Relaxed structures from a DFT study of Si3H8 adsorbed on Si-terminated CoSi2(111) precovered with 6.3 CH2CHCH2 per nm²

They can include metastable forms and reference structures, such as a clean host or a free molecule. Learned potentials proposed many of the starting structures, and made any amorphous part.

A slab (C21Co36H43Si75), relaxed in rev-vdW-DF2 with the first 54 atoms held:
175
Lattice="11.3475 0 0 -5.6737 9.8272 0 0 0 32.5" pbc="T T F"
Si 0 2.184 6
Si 3.783 2.184 6
Si 7.565 2.184 6
Si -1.891 5.46 6
Si 1.891 5.46 6
Si 5.674 5.46 6
Si -3.782 8.735 6
Si 0 8.735 6
Si 3.783 8.735 6
Co 1.891 1.092 6.772
Co 5.674 1.092 6.772
Co 9.456 1.092 6.772
Co 0 4.368 6.772
Co 3.783 4.368 6.772
Co 7.565 4.368 6.772
Co -1.891 7.643 6.772
Co 1.891 7.643 6.772
Co 5.674 7.643 6.772
Si 0 0 7.544
Si 3.783 0 7.544
Si 7.565 0 7.544
Si -1.891 3.276 7.544
Si 1.891 3.276 7.544
Si 5.674 3.276 7.544
Si -3.783 6.552 7.544
Si 0 6.552 7.544
Si 3.783 6.552 7.544
Si 1.891 1.092 9.088
Si 5.674 1.092 9.088
Si 9.456 1.092 9.088
Si 0 4.368 9.088
Si 3.783 4.368 9.088
Si 7.565 4.368 9.088
Si -1.891 7.643 9.088
Si 1.891 7.643 9.088
Si 5.674 7.643 9.088
Co 0 0 9.861
Co 3.783 0 9.861
Co 7.565 0 9.861
Co -1.891 3.276 9.861
Co 1.891 3.276 9.861
Co 5.674 3.276 9.861
Co -3.783 6.552 9.861
Co 0 6.552 9.861
Co 3.783 6.552 9.861
Si 0 2.184 10.633
Si 3.783 2.184 10.633
Si 7.565 2.184 10.633
Si -1.891 5.46 10.633
Si 1.891 5.46 10.633
Si 5.674 5.46 10.633
Si -3.782 8.735 10.633
Si 0 8.735 10.633
Si 3.783 8.735 10.633
Si 1.866 3.249 12.145
Si 5.661 3.256 12.132
Si 3.788 6.529 12.133
Si -5.658 9.81 12.149
Si -1.928 9.787 12.149
Si 1.898 9.814 12.12
Si -1.885 3.284 12.15
Si -3.756 6.532 12.158
Si -0.041 6.507 12.16
Co -0.033 8.702 12.904
Co 3.74 2.146 13.001
Co 7.535 2.155 12.997
Co 1.86 5.426 12.982
Co 5.657 5.426 13.02
Co 3.762 8.707 12.995
Co -0.02 2.185 13.058
Co -1.899 5.447 13.136
Co -3.783 8.69 13.084
Si 5.653 1.053 13.483
Si 9.442 1.069 13.505
Si 3.764 4.351 13.525
Si 1.864 7.628 13.471
Si 5.657 7.62 13.537
Si 1.87 1.064 13.577
Si 7.555 4.339 13.552
Si 0.015 4.381 13.66
Si -1.844 7.656 13.701
Si 4.504 2.568 15.211
Si 0.551 9.045 15.197
Si 8.239 2.5 15.261
Si 0.716 2.588 15.315
Si 2.566 5.837 15.256
Si 6.356 5.812 15.303
Si 4.464 9.111 15.297
Si -1.238 5.835 15.44
Si -3.118 9.097 15.395
Co 2.552 8.072 15.527
Co 6.37 1.417 15.565
Co 2.627 1.484 15.644
Co 10.189 1.471 15.555
Co 4.471 4.755 15.621
Co 6.341 8.004 15.621
Co 8.243 4.681 15.662
Co 0.701 4.782 15.934
Co -1.263 8.003 16.04
Si 0.691 0.408 16.647
Si 8.233 0.378 16.612
Si 4.513 0.475 16.611
Si -1.276 3.565 16.597
Si 2.678 3.624 16.595
Si 6.33 3.614 16.618
Si 4.43 6.935 16.61
Si 0.79 7.002 16.602
Si -3.212 6.85 16.696
C 0.67 4.384 18.049
C -0.881 8.26 18.115
C -0.483 3.441 18.321
C 0.503 7.682 18.348
H 9.753 0.242 18.436
H -0.134 2.407 18.404
C 2.062 3.868 18.372
H 2.9 6.584 18.408
C -1.032 9.74 18.42
C 8.755 0.708 18.477
H 8.947 1.793 18.469
C 6.329 3.295 18.511
H 0.463 5.348 18.51
H 6.702 6.154 18.461
C 3.889 7.077 18.47
H 1.244 8.478 18.477
C -4.819 9.781 18.549
H 4.287 2.427 18.593
H 7.004 2.428 18.579
C -3.641 6.604 18.555
H -1.631 7.653 18.617
H 3.681 8.142 18.631
H 5.911 8.866 18.592
H -3.774 9.437 18.558
H 2.684 4.615 18.882
H -2.573 4.738 18.926
H 3.721 0.143 18.974
H 5.493 0.343 18.969
H 2.054 2.952 18.981
H 6.823 4.109 19.058
H -3.796 7.562 19.067
C 5.048 2.938 19.191
H -1.037 3.685 19.239
H 0.554 7.025 19.232
C -2.775 5.716 19.366
H 4.848 5.443 19.587
C 4.632 6.514 19.626
C 8.114 0.344 19.775
C 0.599 0.751 19.783
H -0.439 1.028 19.994
H 2.278 9.109 19.982
C 4.793 3.164 20.483
H 2.575 0.802 20.588
H 7.981 2.29 20.633
C -2.247 6.013 20.56
C 1.521 1.071 20.701
C 7.82 1.215 20.749
C 4.99 7.203 20.717
H 1.841 5.12 20.85
H 4.782 8.271 20.825
H 3.848 2.862 20.938
H -2.421 6.982 21.039
H 5.519 3.665 21.132
H -1.624 5.298 21.101
H 5.519 6.72 21.542
H 1.246 1.609 21.61
H 0.106 8.169 21.641
H 7.403 0.881 21.7
Si 1.443 5.316 22.276
H 0.192 4.523 22.512
Si 1.015 7.587 22.677
H 2.297 8.352 22.662
H 4.414 5.181 23.446
H 3.287 3.034 23.557
Si 3.109 4.509 23.716
H 0.378 7.754 24.018
H 2.716 4.784 25.131

A slab (C21Co36H43Si75), relaxed in rev-vdW-DF2 with the first 54 atoms held:
175
Lattice="11.3475 0 0 -5.6737 9.8272 0 0 0 32.5" pbc="T T F"
Si 0 2.184 6
Si 3.783 2.184 6
Si 7.565 2.184 6
Si -1.891 5.46 6
Si 1.891 5.46 6
Si 5.674 5.46 6
Si -3.782 8.735 6
Si 0 8.735 6
Si 3.783 8.735 6
Co 1.891 1.092 6.772
Co 5.674 1.092 6.772
Co 9.456 1.092 6.772
Co 0 4.368 6.772
Co 3.783 4.368 6.772
Co 7.565 4.368 6.772
Co -1.891 7.643 6.772
Co 1.891 7.643 6.772
Co 5.674 7.643 6.772
Si 0 0 7.544
Si 3.783 0 7.544
Si 7.565 0 7.544
Si -1.891 3.276 7.544
Si 1.891 3.276 7.544
Si 5.674 3.276 7.544
Si -3.783 6.552 7.544
Si 0 6.552 7.544
Si 3.783 6.552 7.544
Si 1.891 1.092 9.088
Si 5.674 1.092 9.088
Si 9.456 1.092 9.088
Si 0 4.368 9.088
Si 3.783 4.368 9.088
Si 7.565 4.368 9.088
Si -1.891 7.643 9.088
Si 1.891 7.643 9.088
Si 5.674 7.643 9.088
Co 0 0 9.861
Co 3.783 0 9.861
Co 7.565 0 9.861
Co -1.891 3.276 9.861
Co 1.891 3.276 9.861
Co 5.674 3.276 9.861
Co -3.783 6.552 9.861
Co 0 6.552 9.861
Co 3.783 6.552 9.861
Si 0 2.184 10.633
Si 3.783 2.184 10.633
Si 7.565 2.184 10.633
Si -1.891 5.46 10.633
Si 1.891 5.46 10.633
Si 5.674 5.46 10.633
Si -3.782 8.735 10.633
Si 0 8.735 10.633
Si 3.783 8.735 10.633
Si 1.866 3.247 12.145
Si 5.661 3.254 12.132
Si 3.788 6.528 12.133
Si -5.657 9.808 12.149
Si -1.927 9.785 12.149
Si 1.898 9.812 12.12
Si -1.885 3.282 12.15
Si -3.755 6.53 12.159
Si -0.041 6.505 12.161
Co -0.033 8.7 12.905
Co 3.74 2.144 13.001
Co 7.535 2.152 12.997
Co 1.86 5.424 12.982
Co 5.658 5.423 13.02
Co 3.763 8.705 12.995
Co -0.02 2.183 13.058
Co -1.899 5.444 13.135
Co -3.782 8.688 13.084
Si 5.653 1.051 13.484
Si 9.443 1.066 13.504
Si 3.764 4.348 13.525
Si 1.865 7.625 13.471
Si 5.657 7.618 13.536
Si 1.871 1.062 13.578
Si 7.555 4.337 13.552
Si 0.015 4.378 13.66
Si -1.843 7.654 13.701
Si 4.504 2.565 15.212
Si 0.552 9.042 15.197
Si 8.239 2.496 15.261
Si 0.716 2.584 15.315
Si 2.565 5.833 15.256
Si 6.356 5.808 15.303
Si 4.466 9.107 15.297
Si -1.239 5.831 15.44
Si -3.116 9.094 15.395
Co 2.554 8.068 15.526
Co 6.369 1.414 15.567
Co 2.627 1.481 15.646
Co 10.19 1.467 15.554
Co 4.471 4.751 15.621
Co 6.343 8 15.62
Co 8.243 4.677 15.662
Co 0.7 4.779 15.934
Co -1.261 7.998 16.039
Si 0.691 0.404 16.647
Si 8.233 0.374 16.611
Si 4.513 0.47 16.612
Si -1.275 3.56 16.597
Si 2.677 3.622 16.597
Si 6.33 3.61 16.62
Si 4.431 6.931 16.609
Si 0.791 6.997 16.601
Si -3.21 6.846 16.696
C 0.665 4.381 18.049
C -0.877 8.251 18.114
C -0.483 3.432 18.321
C 0.509 7.677 18.348
H 9.757 0.249 18.431
H -0.129 2.4 18.398
C 2.059 3.873 18.374
H 2.896 6.619 18.409
C -1.032 9.729 18.421
C 8.755 0.704 18.476
H 8.936 1.791 18.472
C 6.323 3.295 18.512
H 0.451 5.345 18.508
H 6.705 6.16 18.469
C 3.902 7.076 18.471
H 1.248 8.475 18.475
C -4.818 9.772 18.548
H 4.286 2.412 18.581
H 7.013 2.44 18.588
C -3.632 6.599 18.557
H -1.625 7.641 18.615
H 3.733 8.146 18.646
H 5.915 8.855 18.588
H -3.772 9.43 18.557
H 2.679 4.628 18.877
H -2.585 4.718 18.912
H 3.721 0.13 18.974
H 5.491 0.333 18.971
H 2.056 2.962 18.989
H 6.799 4.12 19.061
H -3.772 7.557 19.073
C 5.044 2.918 19.186
H -1.037 3.671 19.239
H 0.562 7.02 19.232
C -2.769 5.697 19.357
H 4.808 5.394 19.559
C 4.63 6.471 19.616
C 8.119 0.326 19.773
C 0.597 0.739 19.784
H -0.44 1.019 19.992
H 2.301 9.088 19.976
C 4.786 3.127 20.481
C -2.223 5.985 20.545
H 2.57 0.775 20.597
H 7.955 2.267 20.639
C 1.518 1.049 20.707
C 5.018 7.129 20.716
C 7.811 1.189 20.75
H 4.851 8.203 20.841
H 3.842 2.813 20.931
H 1.79 5.021 20.873
H -2.378 6.954 21.029
H 5.507 3.626 21.136
H -1.604 5.259 21.078
H 5.533 6.614 21.529
H 1.242 1.584 21.618
H 0.142 8.127 21.648
H 7.399 0.844 21.7
Si 1.427 5.255 22.303
H 0.162 4.5 22.58
H 2.366 8.277 22.605
Si 1.066 7.543 22.67
H 4.411 5.085 23.436
H 3.259 2.953 23.566
Si 3.101 4.431 23.724
H 0.471 7.752 24.024
H 2.73 4.715 25.143

A slab (C21Co36H43Si75), relaxed in rev-vdW-DF2 with the first 54 atoms held:
175
Lattice="11.3475 0 0 -5.6737 9.8272 0 0 0 32.5" pbc="T T F"
Si 0 2.184 6
Si 3.783 2.184 6
Si 7.565 2.184 6
Si -1.891 5.46 6
Si 1.891 5.46 6
Si 5.674 5.46 6
Si -3.782 8.735 6
Si 0 8.735 6
Si 3.783 8.735 6
Co 1.891 1.092 6.772
Co 5.674 1.092 6.772
Co 9.456 1.092 6.772
Co 0 4.368 6.772
Co 3.783 4.368 6.772
Co 7.565 4.368 6.772
Co -1.891 7.643 6.772
Co 1.891 7.643 6.772
Co 5.674 7.643 6.772
Si 0 0 7.544
Si 3.783 0 7.544
Si 7.565 0 7.544
Si -1.891 3.276 7.544
Si 1.891 3.276 7.544
Si 5.674 3.276 7.544
Si -3.783 6.552 7.544
Si 0 6.552 7.544
Si 3.783 6.552 7.544
Si 1.891 1.092 9.088
Si 5.674 1.092 9.088
Si 9.456 1.092 9.088
Si 0 4.368 9.088
Si 3.783 4.368 9.088
Si 7.565 4.368 9.088
Si -1.891 7.643 9.088
Si 1.891 7.643 9.088
Si 5.674 7.643 9.088
Co 0 0 9.861
Co 3.783 0 9.861
Co 7.565 0 9.861
Co -1.891 3.276 9.861
Co 1.891 3.276 9.861
Co 5.674 3.276 9.861
Co -3.783 6.552 9.861
Co 0 6.552 9.861
Co 3.783 6.552 9.861
Si 0 2.184 10.633
Si 3.783 2.184 10.633
Si 7.565 2.184 10.633
Si -1.891 5.46 10.633
Si 1.891 5.46 10.633
Si 5.674 5.46 10.633
Si -3.782 8.735 10.633
Si 0 8.735 10.633
Si 3.783 8.735 10.633
Si 1.866 3.25 12.144
Si 5.661 3.256 12.132
Si 3.787 6.53 12.133
Si -5.659 9.81 12.149
Si -1.928 9.788 12.148
Si 1.897 9.814 12.12
Si -1.886 3.284 12.15
Si -3.756 6.532 12.158
Si -0.041 6.507 12.16
Co -0.034 8.702 12.906
Co 3.74 2.147 13
Co 7.535 2.155 12.997
Co 1.86 5.427 12.983
Co 5.658 5.426 13.021
Co 3.762 8.708 12.996
Co -0.021 2.186 13.058
Co -1.899 5.447 13.135
Co -3.784 8.69 13.082
Si 5.653 1.054 13.484
Si 9.442 1.069 13.506
Si 3.764 4.351 13.525
Si 1.864 7.628 13.472
Si 5.656 7.621 13.537
Si 1.87 1.065 13.575
Si 7.555 4.339 13.552
Si 0.015 4.381 13.66
Si -1.846 7.656 13.698
Si 4.506 2.57 15.21
Si 0.555 9.047 15.197
Si 8.239 2.502 15.262
Si 0.716 2.589 15.314
Si 2.567 5.837 15.257
Si 6.356 5.813 15.302
Si 4.464 9.113 15.297
Si -1.237 5.837 15.438
Si -3.119 9.1 15.391
Co 2.553 8.072 15.528
Co 6.371 1.418 15.566
Co 2.628 1.486 15.64
Co 10.189 1.473 15.557
Co 4.472 4.756 15.621
Co 6.341 8.005 15.62
Co 8.244 4.683 15.662
Co 0.702 4.782 15.933
Co -1.262 8.008 16.033
Si 0.692 0.412 16.645
Si 8.236 0.38 16.615
Si 4.513 0.478 16.608
Si -1.276 3.568 16.598
Si 2.679 3.624 16.594
Si 6.33 3.616 16.621
Si 4.431 6.937 16.61
Si 0.788 7.001 16.6
Si -3.209 6.851 16.691
C 0.675 4.381 18.05
C -0.888 8.27 18.109
C -0.485 3.446 18.323
C 0.493 7.685 18.343
H -0.142 2.411 18.409
C 2.063 3.855 18.372
H 6.709 6.142 18.447
H 2.92 6.552 18.42
C -1.035 9.749 18.418
H 9.747 0.225 18.451
C 8.754 0.7 18.485
H 8.955 1.784 18.481
C 6.333 3.292 18.514
H 0.477 5.348 18.511
C -3.641 6.608 18.549
C 3.894 7.076 18.47
H 1.238 8.477 18.47
C -4.816 9.787 18.546
H 4.289 2.438 18.625
H 6.99 2.409 18.569
H -1.641 7.666 18.608
H 3.654 8.135 18.624
H 5.912 8.873 18.59
H -3.772 9.44 18.555
H 2.687 4.593 18.892
H 3.72 0.154 18.972
H 5.492 0.35 18.966
H 2.049 2.932 18.969
H -2.555 4.758 18.95
H 6.852 4.093 19.058
H -3.816 7.567 19.052
C 5.054 2.958 19.209
H -1.038 3.696 19.24
H 0.539 7.03 19.228
C -2.775 5.738 19.378
H 4.9 5.481 19.599
C 4.665 6.547 19.625
C 8.091 0.339 19.773
C 0.605 0.756 19.781
H -0.432 1.035 19.994
H 2.238 9.105 19.974
C 4.803 3.217 20.497
H 2.582 0.801 20.585
H 7.96 2.286 20.631
C -2.271 6.052 20.579
C 1.529 1.072 20.699
C 7.783 1.213 20.741
H 2.073 5.596 20.712
C 5.021 7.26 20.701
H 4.791 8.325 20.796
H 3.858 2.935 20.963
H -2.466 7.022 21.046
H 5.533 3.731 21.131
H -1.653 5.347 21.138
H 5.57 6.802 21.527
H 1.256 1.611 21.608
H 0.224 8.336 21.624
H 7.33 0.887 21.678
H 0.401 4.436 22.029
Si 1.496 5.455 22.077
Si 0.713 7.549 22.802
H 2.56 4.946 22.996
H 3.627 8.841 23.065
H -0.444 7.372 23.737
Si 2.418 8.703 23.928
H 7.642 0.238 24.346
H 2.79 7.929 25.151

A slab (C21Co36H43Si75), relaxed in rev-vdW-DF2 with the first 54 atoms held:
175
Lattice="11.3475 0 0 -5.6737 9.8272 0 0 0 32.5" pbc="T T F"
Si 0 2.184 6
Si 3.783 2.184 6
Si 7.565 2.184 6
Si -1.891 5.46 6
Si 1.891 5.46 6
Si 5.674 5.46 6
Si -3.782 8.735 6
Si 0 8.735 6
Si 3.783 8.735 6
Co 1.891 1.092 6.772
Co 5.674 1.092 6.772
Co 9.456 1.092 6.772
Co 0 4.368 6.772
Co 3.783 4.368 6.772
Co 7.565 4.368 6.772
Co -1.891 7.643 6.772
Co 1.891 7.643 6.772
Co 5.674 7.643 6.772
Si 0 0 7.544
Si 3.783 0 7.544
Si 7.565 0 7.544
Si -1.891 3.276 7.544
Si 1.891 3.276 7.544
Si 5.674 3.276 7.544
Si -3.783 6.552 7.544
Si 0 6.552 7.544
Si 3.783 6.552 7.544
Si 1.891 1.092 9.088
Si 5.674 1.092 9.088
Si 9.456 1.092 9.088
Si 0 4.368 9.088
Si 3.783 4.368 9.088
Si 7.565 4.368 9.088
Si -1.891 7.643 9.088
Si 1.891 7.643 9.088
Si 5.674 7.643 9.088
Co 0 0 9.861
Co 3.783 0 9.861
Co 7.565 0 9.861
Co -1.891 3.276 9.861
Co 1.891 3.276 9.861
Co 5.674 3.276 9.861
Co -3.783 6.552 9.861
Co 0 6.552 9.861
Co 3.783 6.552 9.861
Si 0 2.184 10.633
Si 3.783 2.184 10.633
Si 7.565 2.184 10.633
Si -1.891 5.46 10.633
Si 1.891 5.46 10.633
Si 5.674 5.46 10.633
Si -3.782 8.735 10.633
Si 0 8.735 10.633
Si 3.783 8.735 10.633
Si -1.885 3.282 12.149
Si 1.866 3.25 12.145
Si 5.661 3.256 12.133
Si 3.788 6.529 12.133
Si -5.659 9.812 12.147
Si -1.927 9.79 12.148
Si 1.895 9.813 12.12
Si -3.756 6.531 12.158
Si -0.04 6.507 12.16
Co -0.036 8.701 12.911
Co 3.74 2.149 13.003
Co 7.534 2.154 12.996
Co 1.861 5.426 12.981
Co 5.658 5.425 13.02
Co 3.761 8.707 12.994
Co -0.02 2.186 13.059
Co -1.899 5.443 13.133
Co -3.785 8.693 13.078
Si 5.653 1.055 13.486
Si 9.442 1.069 13.504
Si 3.764 4.352 13.529
Si 1.865 7.627 13.473
Si 5.657 7.62 13.531
Si 1.871 1.067 13.577
Si 7.555 4.337 13.552
Si 0.017 4.382 13.662
Si -1.852 7.652 13.689
Si 4.506 2.572 15.215
Si 0.567 9.052 15.197
Si 8.242 2.498 15.262
Si 0.715 2.593 15.317
Si 2.563 5.832 15.261
Si 6.356 5.809 15.3
Si 4.469 9.109 15.293
Si -1.238 5.835 15.435
Si -3.116 9.107 15.382
Co 2.559 8.068 15.528
Co 6.372 1.421 15.567
Co 2.626 1.495 15.646
Co 10.191 1.469 15.554
Co 4.471 4.756 15.629
Co 6.349 8.004 15.609
Co 8.244 4.678 15.662
Co 0.696 4.782 15.943
Co -1.258 8.013 16.013
Si 0.696 0.41 16.637
Si 8.241 0.376 16.616
Si 4.513 0.479 16.601
Si -1.277 3.561 16.599
Si 2.675 3.632 16.619
Si 6.33 3.614 16.63
Si 4.437 6.938 16.603
Si 0.789 7.004 16.597
Si -3.204 6.853 16.676
C 0.646 4.389 18.059
C -0.893 8.275 18.094
C -0.49 3.424 18.324
C 0.486 7.691 18.335
H 9.772 0.296 18.436
H -0.123 2.395 18.389
C 2.044 3.9 18.397
H 6.726 6.134 18.434
H 2.93 6.662 18.442
C -1.04 9.752 18.409
C 8.749 0.702 18.488
H 8.879 1.797 18.508
C 6.318 3.284 18.527
H 0.414 5.352 18.512
C -3.621 6.594 18.532
C 3.945 7.103 18.472
H 1.228 8.484 18.475
H -3.766 9.405 18.525
C -4.806 9.766 18.529
H 4.272 2.429 18.612
H 6.976 2.402 18.586
H -1.649 7.668 18.586
H 3.801 8.177 18.639
H 5.914 8.858 18.567
H -2.561 4.725 18.899
H 2.651 4.668 18.897
H 3.712 0.157 18.958
H 5.485 0.348 18.962
H 2.046 2.993 19.019
H 6.83 4.085 19.079
H -3.787 7.546 19.052
C 5.032 2.944 19.207
H -1.046 3.645 19.246
H 0.522 7.035 19.218
C -2.753 5.705 19.337
H 4.848 5.413 19.542
C 4.704 6.495 19.593
C 8.128 0.26 19.772
C 0.638 0.721 19.777
H -0.387 1.04 19.992
H 2.383 9.01 19.951
C 4.769 3.193 20.495
C -2.214 6.003 20.527
H 2.61 0.655 20.591
C 1.57 0.97 20.707
H 7.812 2.163 20.681
C 5.163 7.154 20.664
C 7.745 1.075 20.764
H 2.032 6.239 20.785
H 5.036 8.233 20.786
H 3.818 2.905 20.949
H -2.376 6.974 21.004
H 5.492 3.701 21.14
H -1.593 5.283 21.063
H 5.709 6.632 21.454
H 1.317 1.493 21.63
H 7.347 0.677 21.699
H 0.273 7.34 22.032
H -0.116 3.648 22.1
Si 1.47 6.446 22.155
Si 0.822 4.365 23.02
H 3.53 8.753 23.032
H 2.03 3.506 23.213
Si 3.042 7.451 23.575
H 4.204 6.54 23.796
H 0.148 4.535 24.342
H 2.388 7.704 24.896

A slab (C21Co36H43Si75), relaxed in rev-vdW-DF2 with the first 54 atoms held:
175
Lattice="11.3475 0 0 -5.6737 9.8272 0 0 0 32.5" pbc="T T F"
Si 0 2.184 6
Si 3.783 2.184 6
Si 7.565 2.184 6
Si -1.891 5.46 6
Si 1.891 5.46 6
Si 5.674 5.46 6
Si -3.782 8.735 6
Si 0 8.735 6
Si 3.783 8.735 6
Co 1.891 1.092 6.772
Co 5.674 1.092 6.772
Co 9.456 1.092 6.772
Co 0 4.368 6.772
Co 3.783 4.368 6.772
Co 7.565 4.368 6.772
Co -1.891 7.643 6.772
Co 1.891 7.643 6.772
Co 5.674 7.643 6.772
Si 0 0 7.544
Si 3.783 0 7.544
Si 7.565 0 7.544
Si -1.891 3.276 7.544
Si 1.891 3.276 7.544
Si 5.674 3.276 7.544
Si -3.783 6.552 7.544
Si 0 6.552 7.544
Si 3.783 6.552 7.544
Si 1.891 1.092 9.088
Si 5.674 1.092 9.088
Si 9.456 1.092 9.088
Si 0 4.368 9.088
Si 3.783 4.368 9.088
Si 7.565 4.368 9.088
Si -1.891 7.643 9.088
Si 1.891 7.643 9.088
Si 5.674 7.643 9.088
Co 0 0 9.861
Co 3.783 0 9.861
Co 7.565 0 9.861
Co -1.891 3.276 9.861
Co 1.891 3.276 9.861
Co 5.674 3.276 9.861
Co -3.783 6.552 9.861
Co 0 6.552 9.861
Co 3.783 6.552 9.861
Si 0 2.184 10.633
Si 3.783 2.184 10.633
Si 7.565 2.184 10.633
Si -1.891 5.46 10.633
Si 1.891 5.46 10.633
Si 5.674 5.46 10.633
Si -3.782 8.735 10.633
Si 0 8.735 10.633
Si 3.783 8.735 10.633
Si 1.866 3.249 12.145
Si -1.885 3.283 12.15
Si 5.661 3.256 12.132
Si 3.787 6.529 12.133
Si -5.658 9.81 12.148
Si -1.928 9.788 12.149
Si 1.897 9.813 12.12
Si -3.756 6.532 12.158
Si -0.041 6.506 12.161
Co -0.033 8.701 12.905
Co 3.74 2.147 13.002
Co 7.534 2.154 12.996
Co 1.86 5.426 12.983
Co 5.657 5.425 13.02
Co 3.762 8.706 12.994
Co -0.02 2.185 13.058
Co -1.9 5.446 13.135
Co -3.783 8.691 13.083
Si 5.653 1.053 13.485
Si 9.442 1.068 13.503
Si 3.763 4.351 13.527
Si 1.864 7.627 13.472
Si 5.657 7.62 13.534
Si 1.87 1.065 13.579
Si 7.554 4.338 13.552
Si 0.014 4.38 13.66
Si -1.845 7.655 13.699
Si 4.504 2.569 15.214
Si 0.553 9.045 15.198
Si 8.239 2.498 15.261
Si 0.716 2.589 15.315
Si 2.564 5.835 15.258
Si 6.355 5.81 15.301
Si 4.465 9.109 15.295
Si -1.24 5.834 15.439
Si -3.116 9.099 15.392
Co 2.553 8.071 15.528
Co 6.369 1.416 15.567
Co 2.626 1.487 15.648
Co 10.19 1.469 15.552
Co 4.47 4.755 15.624
Co 6.343 8.004 15.615
Co 8.241 4.679 15.662
Co 0.698 4.782 15.935
Co -1.261 8.002 16.036
Si 0.692 0.407 16.644
Si 8.236 0.377 16.613
Si 4.513 0.475 16.61
Si -1.277 3.561 16.596
Si 2.677 3.628 16.606
Si 6.328 3.612 16.624
Si 4.432 6.936 16.607
Si 0.79 7.002 16.604
Si -3.213 6.852 16.688
C 0.657 4.384 18.048
C -0.88 8.257 18.112
C -0.487 3.43 18.32
H 9.767 0.277 18.429
H -0.128 2.398 18.395
C 2.053 3.887 18.382
H 2.897 6.65 18.411
C 0.504 7.68 18.352
C -1.033 9.735 18.418
C 8.756 0.714 18.477
H 8.919 1.804 18.477
C 6.323 3.29 18.518
H 0.433 5.348 18.503
H 6.702 6.15 18.455
C -3.64 6.598 18.546
C 3.911 7.09 18.469
H 1.244 8.478 18.483
H -3.773 9.419 18.544
C -4.815 9.771 18.542
H 4.282 2.417 18.6
H 7.003 2.426 18.586
H -1.632 7.649 18.61
H 3.761 8.162 18.644
H 5.909 8.86 18.585
H 2.663 4.648 18.888
H -2.578 4.725 18.886
H 3.719 0.137 18.969
H 5.49 0.339 18.969
H 2.053 2.977 18.999
H 6.813 4.106 19.066
H -3.788 7.551 19.068
C 5.044 2.926 19.199
H -1.041 3.663 19.24
H 0.552 7.023 19.237
C -2.767 5.7 19.336
H 4.793 5.392 19.553
C 4.632 6.471 19.612
C 8.131 0.318 19.773
C 0.619 0.736 19.783
H -0.414 1.026 20.004
H 2.334 9.076 19.97
C 4.79 3.15 20.492
C -2.21 5.989 20.519
H 2.601 0.746 20.576
C 1.552 1.03 20.698
H 7.936 2.249 20.656
C 5.032 7.121 20.712
C 7.812 1.168 20.758
H 1.083 4.88 20.823
H 4.883 8.197 20.841
H 3.845 2.851 20.95
H -1.579 5.263 21.035
H -2.365 6.952 21.013
H 5.515 3.654 21.139
H 5.536 6.594 21.526
H 1.291 1.56 21.616
H 7.411 0.806 21.707
H -0.031 7.97 22.136
H 2.391 8.09 22.248
Si 1.286 5.082 22.291
H 2.631 4.534 22.653
Si 1.188 7.376 22.769
H -0.667 2.591 22.852
Si -0.36 3.907 23.493
H -1.628 4.695 23.564
H 1.104 7.594 24.245
H 0.118 3.662 24.886
